Relaxed structures from a DFT study of a single Cu adatom on Cu(111) with Au in a quarter of its top layer

They can include metastable forms and reference structures, such as a clean host or a free molecule. Learned potentials proposed many of the starting structures, and made any amorphous part.

A clean slab (Au4Cu60), relaxed in r2SCAN+rVV10 with the first 32 atoms held:
64
Lattice="10.0709 0 0 5.0354 8.7217 0 0 0 21.7" pbc="T T F"
Cu 1.259 0.727 2
Cu 3.777 0.727 2
Cu 6.294 0.727 2
Cu 8.812 0.727 2
Cu 2.518 2.907 2
Cu 5.035 2.907 2
Cu 7.553 2.907 2
Cu 10.071 2.907 2
Cu 3.777 5.088 2
Cu 6.294 5.088 2
Cu 8.812 5.088 2
Cu 11.33 5.088 2
Cu 5.035 7.268 2
Cu 7.553 7.268 2
Cu 10.071 7.268 2
Cu 12.589 7.268 2
Cu 2.518 1.454 4.056
Cu 5.035 1.454 4.056
Cu 7.553 1.454 4.056
Cu 10.071 1.454 4.056
Cu 3.777 3.634 4.056
Cu 6.294 3.634 4.056
Cu 8.812 3.634 4.056
Cu 11.33 3.634 4.056
Cu 5.035 5.814 4.056
Cu 7.553 5.814 4.056
Cu 10.071 5.814 4.056
Cu 12.589 5.814 4.056
Cu 6.294 7.995 4.056
Cu 8.812 7.995 4.056
Cu 11.33 7.995 4.056
Cu 13.848 7.995 4.056
Cu 3.777 2.18 6.087
Cu 6.294 2.188 6.084
Cu 8.812 2.18 6.087
Cu 11.33 2.188 6.084
Cu 5.042 4.357 6.084
Cu 7.547 4.357 6.084
Cu 10.077 4.357 6.084
Cu 12.583 4.357 6.084
Cu 6.294 6.541 6.087
Cu 8.812 6.548 6.084
Cu 11.33 6.541 6.087
Cu 13.847 6.548 6.084
Cu 7.559 8.718 6.084
Cu 10.065 8.718 6.084
Cu 12.595 8.718 6.084
Cu 15.1 8.718 6.084
Cu 3.777 0.727 8.148
Cu 8.812 0.727 8.148
Cu 2.518 2.907 8.148
Cu 5.035 2.907 8.148
Cu 7.553 2.907 8.148
Cu 10.071 2.907 8.148
Cu 6.294 5.088 8.148
Cu 11.33 5.088 8.148
Cu 5.035 7.268 8.148
Cu 7.553 7.268 8.148
Cu 10.071 7.268 8.148
Cu 12.589 7.268 8.148
Au 1.259 0.727 8.357
Au 6.294 0.727 8.357
Au 3.777 5.088 8.357
Au 8.812 5.088 8.357

A clean slab (Au4Cu60), relaxed in PBEsol with the first 32 atoms held:
64
Lattice="10.08 0 0 5.04 8.7295 0 0 0 21.7195" pbc="T T F"
Cu 1.26 0.727 2.002
Cu 3.78 0.727 2.002
Cu 6.3 0.727 2.002
Cu 8.82 0.727 2.002
Cu 2.52 2.91 2.002
Cu 5.04 2.91 2.002
Cu 7.56 2.91 2.002
Cu 10.08 2.91 2.002
Cu 3.78 5.092 2.002
Cu 6.3 5.092 2.002
Cu 8.82 5.092 2.002
Cu 11.34 5.092 2.002
Cu 5.04 7.275 2.002
Cu 7.56 7.275 2.002
Cu 10.08 7.275 2.002
Cu 12.6 7.275 2.002
Cu 2.52 1.455 4.059
Cu 5.04 1.455 4.059
Cu 7.56 1.455 4.059
Cu 10.08 1.455 4.059
Cu 3.78 3.637 4.059
Cu 6.3 3.637 4.059
Cu 8.82 3.637 4.059
Cu 11.34 3.637 4.059
Cu 5.04 5.82 4.059
Cu 7.56 5.82 4.059
Cu 10.08 5.82 4.059
Cu 12.6 5.82 4.059
Cu 6.3 8.002 4.059
Cu 8.82 8.002 4.059
Cu 11.34 8.002 4.059
Cu 13.86 8.002 4.059
Cu 3.78 2.182 6.093
Cu 6.3 2.19 6.088
Cu 8.82 2.182 6.093
Cu 11.34 2.19 6.088
Cu 5.047 4.361 6.088
Cu 7.553 4.361 6.088
Cu 10.087 4.361 6.088
Cu 12.593 4.361 6.088
Cu 6.3 6.547 6.093
Cu 11.34 6.547 6.093
Cu 8.82 6.555 6.088
Cu 13.86 6.555 6.088
Cu 7.567 8.726 6.088
Cu 10.073 8.726 6.088
Cu 12.607 8.726 6.088
Cu 15.113 8.726 6.088
Cu 3.78 0.727 8.156
Cu 8.82 0.727 8.156
Cu 2.52 2.91 8.156
Cu 5.04 2.91 8.156
Cu 7.56 2.91 8.156
Cu 10.08 2.91 8.156
Cu 6.3 5.092 8.156
Cu 11.34 5.092 8.156
Cu 5.04 7.275 8.156
Cu 7.56 7.275 8.156
Cu 10.08 7.275 8.156
Cu 12.6 7.275 8.156
Au 1.26 0.727 8.342
Au 6.3 0.727 8.342
Au 3.78 5.092 8.342
Au 8.82 5.092 8.342

A clean slab (Au4Cu60), relaxed in RPBE with the first 32 atoms held:
64
Lattice="10.3891 0 0 5.1946 8.9972 0 0 0 22.3857" pbc="T T F"
Cu 1.299 0.75 2.063
Cu 3.896 0.75 2.063
Cu 6.493 0.75 2.063
Cu 9.091 0.75 2.063
Cu 2.597 2.999 2.063
Cu 5.194 2.999 2.063
Cu 7.792 2.999 2.063
Cu 10.389 2.999 2.063
Cu 3.896 5.248 2.063
Cu 6.493 5.248 2.063
Cu 9.091 5.248 2.063
Cu 11.688 5.248 2.063
Cu 5.195 7.498 2.063
Cu 7.792 7.498 2.063
Cu 10.389 7.498 2.063
Cu 12.986 7.498 2.063
Cu 2.597 1.5 4.184
Cu 5.195 1.5 4.184
Cu 7.792 1.5 4.184
Cu 10.389 1.5 4.184
Cu 3.896 3.749 4.184
Cu 6.493 3.749 4.184
Cu 9.091 3.749 4.184
Cu 11.688 3.749 4.184
Cu 5.195 5.998 4.184
Cu 7.792 5.998 4.184
Cu 10.389 5.998 4.184
Cu 12.986 5.998 4.184
Cu 6.493 8.248 4.184
Cu 9.091 8.248 4.184
Cu 11.688 8.248 4.184
Cu 14.285 8.248 4.184
Cu 3.896 2.249 6.273
Cu 9.091 2.249 6.273
Cu 6.493 2.257 6.271
Cu 11.688 2.257 6.271
Cu 5.201 4.495 6.271
Cu 7.785 4.495 6.271
Cu 10.396 4.495 6.271
Cu 12.98 4.495 6.271
Cu 6.493 6.748 6.273
Cu 11.688 6.748 6.273
Cu 9.091 6.756 6.271
Cu 14.285 6.756 6.271
Cu 7.799 8.993 6.271
Cu 10.382 8.993 6.271
Cu 12.993 8.993 6.271
Cu 15.577 8.993 6.271
Cu 3.896 0.75 8.399
Cu 9.091 0.75 8.399
Cu 2.598 2.999 8.399
Cu 5.194 2.999 8.399
Cu 7.792 2.999 8.399
Cu 10.389 2.999 8.399
Cu 6.493 5.249 8.399
Cu 11.688 5.249 8.399
Cu 5.195 7.497 8.399
Cu 7.792 7.497 8.399
Cu 10.389 7.497 8.399
Cu 12.986 7.497 8.399
Au 1.299 0.75 8.605
Au 6.493 0.75 8.605
Au 3.896 5.248 8.605
Au 9.091 5.248 8.605
